Relaxed structures from a DFT study of a C dangling bond (backed by three Si) near the interface of nitrided SiO2 on the polar faces of 4H-SiC

They can include metastable forms and reference structures, such as a clean host or a free molecule. Learned potentials proposed many of the starting structures, and made any amorphous part.

A periodic cell (C166H5N26O124Si244, charge -1), relaxed in HSE06:
565
Lattice="10.6704 11.089 0 -11.524 11.089 0 -0.4669 -0.38 26.8402" pbc="T T T"
C -3.532 11.786 0.563
C 7.563 11.782 0.566
C 3.285 7.293 0.702
C 0.211 7.942 0.702
C -9.492 13.15 0.738
C 1.606 13.149 0.733
C 2.866 18.381 0.71
C -0.22 19.032 0.702
C -0.969 2.935 0.828
C -4.757 6.517 0.776
C -1.394 14.027 0.824
C -5.191 17.604 0.771
C 1.186 5.053 0.881
N -2.72 8.782 0.919
N 8.374 8.783 0.917
N -5.688 9.562 0.9
N 5.405 9.562 0.9
N -0.55 10.967 0.926
N 10.545 10.967 0.927
C 0.788 16.147 0.889
N -1.846 5.817 1.034
N -8.645 10.246 0.97
N 2.452 10.251 0.966
N -6.515 12.46 0.953
N 4.581 12.464 0.953
N -4.432 14.695 0.998
N 6.667 14.693 0.999
N -7.336 15.364 0.993
N 3.768 15.372 1.001
N -2.278 16.911 1.035
Si 5.015 7.846 1.311
Si -6.066 7.852 1.312
Si 1.989 8.541 1.345
Si -1.043 9.274 1.321
Si -3.988 10 1.28
Si 7.101 10.004 1.28
Si -1.791 12.217 1.33
Si 9.308 12.23 1.331
Si -1.478 20.378 1.319
Si 0.776 3.395 1.425
Si 2.863 5.495 1.387
Si -3.036 7.064 1.425
Si -6.957 10.758 1.389
Si 4.138 10.753 1.388
Si -9.945 11.423 1.38
Si 1.153 11.408 1.38
Si -4.845 12.989 1.372
Si 6.258 12.989 1.371
Si -7.771 13.681 1.381
Si 3.336 13.675 1.388
Si 0.339 14.419 1.446
Si 2.521 16.605 1.446
Si -3.483 18.163 1.426
Si 1.568 19.64 1.352
Si -2.311 4.136 1.45
Si -0.108 6.201 1.463
Si -2.755 15.223 1.455
Si -5.702 15.862 1.453
Si 5.42 15.863 1.458
Si -0.59 17.337 1.489
C -6.105 7.772 3.223
C 4.993 7.771 3.222
C 1.992 8.494 3.245
C -0.973 9.239 3.232
C -3.968 10.028 3.207
C 7.128 10.025 3.207
C -1.841 12.221 3.233
C 9.256 12.216 3.235
C 1.565 19.582 3.248
C -1.399 20.324 3.23
C 0.74 3.316 3.318
C -2.266 4.085 3.32
C 2.888 5.564 3.297
C -0.13 6.293 3.339
C -3.119 7.055 3.3
C -6.956 10.731 3.273
C 4.141 10.73 3.273
C -9.946 11.463 3.271
C 1.152 11.466 3.269
C -4.814 12.943 3.262
C 6.284 12.942 3.262
C -7.812 13.677 3.278
C 3.287 13.678 3.28
C 0.32 14.42 3.312
C -2.694 15.175 3.32
C -5.67 15.916 3.319
C 5.429 15.916 3.323
C 2.456 16.652 3.313
C -0.548 17.374 3.338
C -3.547 18.143 3.299
Si 0.3 1.605 3.899
Si 2.444 3.835 3.911
Si -0.542 4.56 3.927
Si -3.536 5.326 3.934
Si 4.571 6.058 3.91
Si 1.588 6.774 3.907
Si -1.404 7.532 3.917
Si -4.396 8.295 3.875
Si 6.694 8.295 3.875
Si -7.389 9.005 3.879
Si 3.705 9 3.876
Si 0.722 9.732 3.884
Si -2.258 10.483 3.86
Si 8.837 10.486 3.859
Si -5.248 11.228 3.893
Si 5.849 11.226 3.893
Si -8.24 11.96 3.905
Si 2.86 11.955 3.906
Si -0.127 12.69 3.898
Si -3.119 13.439 3.903
Si 7.983 13.441 3.902
Si -6.103 14.178 3.908
Si 5.002 14.176 3.912
Si 2.027 14.916 3.926
Si -0.978 15.647 3.936
Si -3.973 16.415 3.934
Si 4.158 17.15 3.92
Si 1.163 17.874 3.922
Si -1.838 18.626 3.919
Si 0.295 20.827 3.886
C 0.298 1.6 5.795
C 2.447 3.833 5.804
C -0.55 4.567 5.813
C -3.541 5.323 5.816
C 4.58 6.062 5.804
C 1.587 6.789 5.806
C -1.413 7.538 5.807
C -4.404 8.282 5.783
C 6.693 8.281 5.783
C -7.388 9.002 5.786
C 3.709 9.002 5.785
C 0.726 9.734 5.783
C -2.263 10.479 5.766
C 8.834 10.476 5.766
C -5.25 11.225 5.794
C 5.848 11.225 5.794
C -8.236 11.96 5.8
C 2.862 11.961 5.8
C -0.128 12.694 5.789
C -3.113 13.438 5.795
C 7.985 13.437 5.796
C -6.093 14.181 5.799
C 5.005 14.18 5.8
C 2.02 14.922 5.809
C -0.976 15.656 5.814
C -3.968 16.412 5.814
C 4.153 17.151 5.806
C 1.16 17.878 5.811
C -1.838 18.624 5.805
C 0.299 20.821 5.785
Si 0.736 3.333 6.407
Si -2.262 4.082 6.409
Si 2.875 5.561 6.413
Si -0.128 6.302 6.409
Si -3.118 7.049 6.423
Si -6.103 7.783 6.423
Si 4.992 7.78 6.421
Si 2.006 8.508 6.423
Si -0.981 9.256 6.415
Si -3.969 9.997 6.411
Si 7.128 9.996 6.411
Si -6.958 10.728 6.417
Si 4.14 10.725 6.417
Si -9.945 11.457 6.403
Si 1.154 11.455 6.402
Si -1.836 12.196 6.398
Si 9.263 12.195 6.399
Si -4.82 12.948 6.42
Si 6.281 12.946 6.421
Si -7.8 13.69 6.412
Si 3.301 13.687 6.416
Si 0.309 14.421 6.413
Si -2.693 15.171 6.41
Si -5.675 15.912 6.424
Si 5.426 15.911 6.426
Si 2.449 16.65 6.42
Si -0.556 17.391 6.415
Si -3.548 18.137 6.423
Si 1.58 19.6 6.428
Si -1.408 20.345 6.416
C -1.409 1.102 8.279
C 0.736 3.335 8.294
C -2.271 4.088 8.284
C -5.25 4.82 8.316
C 2.878 5.561 8.297
C -0.134 6.308 8.29
C -3.117 7.044 8.318
C -6.105 7.777 8.316
C 4.992 7.776 8.315
C -9.092 8.51 8.327
C 2.005 8.51 8.325
C -0.978 9.26 8.311
C -3.971 9.994 8.306
C 7.126 9.993 8.307
C -6.958 10.726 8.316
C 4.139 10.725 8.315
C -9.94 11.451 8.285
C 1.157 11.452 8.283
C -1.835 12.192 8.278
C -4.819 12.95 8.311
C 6.279 12.95 8.312
C -7.791 13.691 8.293
C 3.306 13.691 8.295
C 0.309 14.425 8.296
C -2.698 15.177 8.284
C -5.677 15.909 8.315
C 2.451 16.65 8.3
C -0.561 17.397 8.292
C -3.544 18.133 8.317
C -1.406 20.348 8.311
Si -1.004 2.837 8.864
Si -3.966 3.592 8.935
Si 1.164 5.095 8.886
Si -1.828 5.804 8.931
Si -4.825 6.545 8.945
Si 0.292 8.02 8.95
Si -2.685 8.771 8.939
Si -5.677 9.494 8.947
Si 5.419 9.493 8.946
Si -11.641 10.983 8.935
Si -0.543 10.983 8.934
Si -3.538 11.717 8.933
Si 7.559 11.717 8.934
Si -6.528 12.455 8.938
Si 4.57 12.453 8.939
Si -9.489 13.166 8.885
Si 1.609 13.165 8.886
Si -1.432 13.926 8.865
Si -4.394 14.681 8.935
Si -7.381 15.415 8.947
Si 3.718 15.415 8.949
Si 0.737 16.184 8.889
Si -2.257 16.893 8.932
Si -5.253 17.634 8.944
Si -3.112 19.86 8.94
Si -7.809 7.278 8.957
Si 3.287 7.277 8.955
Si -8.668 10.234 8.955
Si 2.429 10.233 8.953
Si -0.136 19.11 8.952
C -1.012 2.835 10.713
C 1.166 5.108 10.749
C -9.478 13.155 10.747
C 1.619 13.156 10.747
C -1.439 13.924 10.713
C -3.959 3.597 10.83
C -1.825 5.801 10.833
C -4.822 6.544 10.84
C -2.683 8.78 10.833
C -5.684 9.483 10.847
C 5.413 9.483 10.847
C -11.633 10.992 10.84
C -0.536 10.992 10.839
C -3.536 11.722 10.83
C 7.561 11.722 10.831
C -6.532 12.454 10.834
C 4.565 12.455 10.834
C -4.386 14.686 10.83
C 0.739 16.197 10.751
C -2.252 16.89 10.834
C -5.249 17.633 10.84
C -3.11 19.869 10.834
C -7.818 7.269 10.864
C 3.279 7.269 10.863
C 0.278 8.017 10.859
C -8.674 10.228 10.867
C 2.423 10.228 10.865
C -7.377 15.417 10.857
C 3.72 15.417 10.858
C -0.148 19.106 10.861
Si 0.732 3.335 11.138
Si 0.305 14.423 11.139
Si -1.389 1.144 11.432
Si -2.231 4.064 11.433
Si -3.107 7.048 11.432
Si -1.815 12.233 11.432
Si -4.825 12.962 11.437
Si 6.272 12.962 11.437
Si -2.659 15.153 11.434
Si -3.534 18.137 11.433
Si -5.232 4.822 11.476
Si 2.844 5.54 11.487
Si -0.121 6.276 11.485
Si -6.112 7.751 11.491
Si 4.985 7.751 11.491
Si -9.113 8.495 11.485
Si 1.984 8.494 11.483
Si -0.98 9.281 11.471
Si -3.979 10 11.45
Si 7.118 10 11.451
Si -6.958 10.726 11.459
Si 4.139 10.726 11.458
Si -9.934 11.484 11.5
Si 1.163 11.484 11.499
Si -7.82 13.69 11.459
Si 3.278 13.689 11.459
Si -5.659 15.911 11.476
Si 2.417 16.629 11.489
Si -0.548 17.365 11.486
Si -1.407 20.37 11.473
C 0.734 3.329 12.862
C 0.307 14.418 12.862
C -1.371 1.172 13.331
C -3.098 7.06 13.296
C -3.989 10.011 13.336
C 7.108 10.011 13.337
C -6.962 10.713 13.35
C 4.135 10.713 13.349
C -1.797 12.262 13.33
C -4.841 12.975 13.306
C 6.256 12.975 13.306
C -3.525 18.149 13.297
C -2.194 4.05 13.351
C -5.191 4.833 13.392
C 2.823 5.502 13.426
C -0.129 6.252 13.439
C -6.13 7.722 13.413
C 4.967 7.721 13.413
C -9.131 8.484 13.37
C 1.966 8.485 13.368
C -0.987 9.315 13.38
C -7.837 13.703 13.368
C 3.26 13.703 13.367
C -2.621 15.139 13.351
C -5.618 15.922 13.392
C 2.397 16.591 13.427
C -0.556 17.341 13.44
C -1.413 20.404 13.383
C -9.933 11.507 13.489
C 1.164 11.508 13.487
Si 0.357 1.842 13.885
Si -2.691 2.359 13.918
Si 2.209 3.737 13.878
Si -0.374 4.383 13.889
Si -3.431 5.333 13.918
Si -7.415 8.983 13.924
Si 3.682 8.983 13.923
Si -2.296 10.556 13.938
Si 8.801 10.557 13.939
Si -5.27 11.252 13.939
Si 5.826 11.253 13.94
Si -0.07 12.93 13.885
Si -3.118 13.448 13.918
Si 1.782 14.825 13.878
Si -0.801 15.471 13.889
Si -3.858 16.422 13.918
Si -1.42 7.585 13.95
Si -4.398 8.265 13.963
Si 6.698 8.265 13.963
Si -8.19 11.98 14
Si 2.907 11.98 13.999
Si -6.103 14.218 13.986
Si 4.994 14.219 13.985
Si -1.847 18.674 13.952
Si -6.545 5.962 14.052
Si 4.551 5.961 14.052
Si 1.565 6.733 14.08
Si -10.38 9.745 14.062
Si 0.717 9.745 14.06
Si 1.138 17.822 14.08
C 0.732 3.3 15.175
C 0.305 14.389 15.175
H -4.383 8.262 15.443
H 6.714 8.261 15.443
O -3.132 5.458 15.53
O -7.614 8.941 15.546
O 3.483 8.943 15.545
O -3.559 16.547 15.53
O -2.71 2.194 15.557
O -2.551 10.743 15.571
O 8.546 10.743 15.573
O -7.883 12.063 15.623
O 3.213 12.064 15.622
O -3.136 13.282 15.557
O 4.55 5.674 15.693
N -1.59 7.782 15.662
N -5.225 11.506 15.682
N 5.871 11.507 15.682
N -6.15 14.197 15.748
N 4.947 14.198 15.747
O 4.125 16.765 15.692
N -2.015 18.871 15.665
N 0.735 9.432 15.804
N 0.309 20.519 15.807
N 1.63 6.801 15.859
N 1.204 17.888 15.86
Si -3.604 11.848 16.181
Si 7.492 11.849 16.183
H 0.716 3.273 16.263
Si -8.969 8.442 16.282
Si 2.127 8.444 16.28
Si -6.468 12.56 16.285
Si 4.628 12.561 16.284
H 0.29 14.361 16.263
Si -2.103 6.327 16.425
Si -2.53 17.415 16.425
O -0.733 5.453 16.697
Si -0.617 8.782 16.688
Si -6.507 15.587 16.731
Si 4.592 15.588 16.731
O -1.161 16.54 16.698
Si -1.043 19.87 16.692
Si 0.612 6.268 17.179
Si 0.185 17.354 17.178
O -4.967 5.181 17.706
O -2.871 6.775 17.743
O 0.029 7.694 17.715
O -5.394 16.271 17.704
O -3.297 17.864 17.744
O -0.397 18.779 17.718
O -8.518 8.442 17.81
O 2.578 8.45 17.807
O -1.313 9.706 17.817
O -3.611 11.961 17.759
O 7.485 11.963 17.76
O -7.589 15.022 17.842
O 3.505 15.026 17.838
O -1.735 20.793 17.824
O -6.618 12.609 17.901
O 4.474 12.611 17.899
Si -4.211 6.35 18.523
Si -4.64 17.44 18.521
O 1.158 5.672 18.607
O 0.731 16.755 18.607
O -5.128 7.674 18.695
O 5.968 7.676 18.695
Si 3.571 13.678 18.75
O 0.287 0.666 18.826
O -0.148 11.758 18.818
Si -7.52 13.676 18.756
O 2.085 13.086 18.946
O -9.004 13.079 18.956
Si -1.08 10.483 19.209
Si -1.502 21.572 19.216
Si -8.631 8.863 19.348
Si 2.462 8.869 19.346
O -5.068 10.339 19.303
O 6.034 10.34 19.305
Si -3.901 11.469 19.26
Si 7.198 11.473 19.262
O -9.023 10.429 19.378
O 2.07 10.437 19.374
Si -9.799 11.838 19.57
Si 1.291 11.844 19.56
Si -5.559 8.841 19.734
Si 5.536 8.844 19.733
O -2.524 10.832 19.764
O 8.578 10.842 19.766
O -3.646 5.811 19.927
O -4.073 16.899 19.925
Si 0.682 6.389 20.029
O -7.149 8.776 19.97
O 3.945 8.786 19.965
Si 0.258 17.473 20.026
O -0.953 6.213 20.114
O 1.426 7.853 20.075
O -4.102 12.813 20.125
O 6.99 12.817 20.126
O -1.377 17.3 20.12
O 1.003 18.934 20.079
O -6.901 13.87 20.225
O 4.185 13.871 20.221
O -0.373 9.841 20.556
O -0.798 20.926 20.564
Si -2.713 16.598 20.748
O -2.169 3.883 20.847
Si -2.284 5.512 20.753
O -2.592 14.97 20.842
O -4.881 8.47 21.14
O 6.208 8.467 21.141
O -10.102 11.972 21.166
O 0.984 11.984 21.156
Si -3.181 2.706 21.33
Si -3.602 13.791 21.326
O 1.188 5.691 21.4
O 0.766 16.769 21.398
Si -6.388 13.698 21.747
Si 4.705 13.702 21.74
Si -10.887 10.702 21.835
Si 0.211 10.706 21.824
O -4.97 14.474 21.875
O 6.118 14.483 21.871
O 7.624 10.409 22.15
O -2.515 6.111 22.223
O -3.475 10.416 22.155
O -6.062 12.163 22.17
O 5.037 12.172 22.169
O -2.949 17.195 22.22
O -2.47 1.831 22.492
Si -4.473 9.205 22.502
Si 6.617 9.208 22.5
O -2.881 12.925 22.49
O -0.574 0.076 22.768
O -9.839 9.941 22.807
O 1.27 9.949 22.787
O -0.994 11.162 22.769
O -7.51 14.204 22.768
O 3.571 14.206 22.755
Si 1.306 5.787 23.01
Si -2.552 11.422 23.002
Si 8.538 11.42 23.005
Si 0.873 16.874 23.003
O -5.752 9.817 23.265
O 5.34 9.826 23.262
O -3.739 8.149 23.426
O 7.347 8.144 23.423
O 1.867 4.368 23.494
Si -3.328 6.603 23.51
O 2.353 6.931 23.451
Si -6.225 11.327 23.547
Si 4.874 11.338 23.548
O 1.428 15.462 23.52
Si -3.784 17.685 23.493
O 1.913 18.015 23.463
O -4.665 5.706 23.704
O -5.108 16.78 23.693
O -0.066 6.109 23.776
O -0.512 17.194 23.758
O -7.785 11.304 23.867
O 3.309 11.332 23.858
Si 3.195 3.666 24.042
Si 2.773 14.757 24.036
Si 2.049 10.382 24.148
Si -9.059 10.377 24.169
O -2.903 11.106 24.565
O 8.18 11.088 24.562
O -6.506 7.319 24.672
O 4.602 7.324 24.655
O 4.205 4.689 24.78
Si -5.789 5.873 24.839
Si 5.297 5.871 24.837
O -2.41 6.571 24.81
Si -8.099 7.533 24.799
Si 3.008 7.543 24.787
O -5.374 11.955 24.795
O 5.721 11.959 24.798
O 3.786 15.779 24.77
O -2.869 17.634 24.802
O -8.53 9.064 24.924
O 2.591 9.081 24.901
Si -0.936 6.035 25.144
O -9.996 11.245 25.141
O 1.1 11.244 25.121
O -8.869 13.629 25.062
O 2.224 13.646 25.076
Si -1.392 17.137 25.115
O -0.05 2.158 25.229
O -0.469 13.265 25.235
O -2.804 2.343 25.375
O -1.185 4.46 25.437
O -3.24 13.447 25.368
Si -3.914 11.95 25.529
Si 7.186 11.948 25.531
O -1.551 15.561 25.49
Si 1.431 1.681 25.706
Si 1.01 12.756 25.696
Si -1.784 14.001 25.849
Si -1.345 2.919 25.855
O 2.569 6.759 26.131
O -0.299 7.178 26.146
O 2.13 17.814 26.142
O -0.718 18.225 26.148
O -4.994 5.887 26.234
O -5.42 16.979 26.228
H 0.36 15.773 26.64
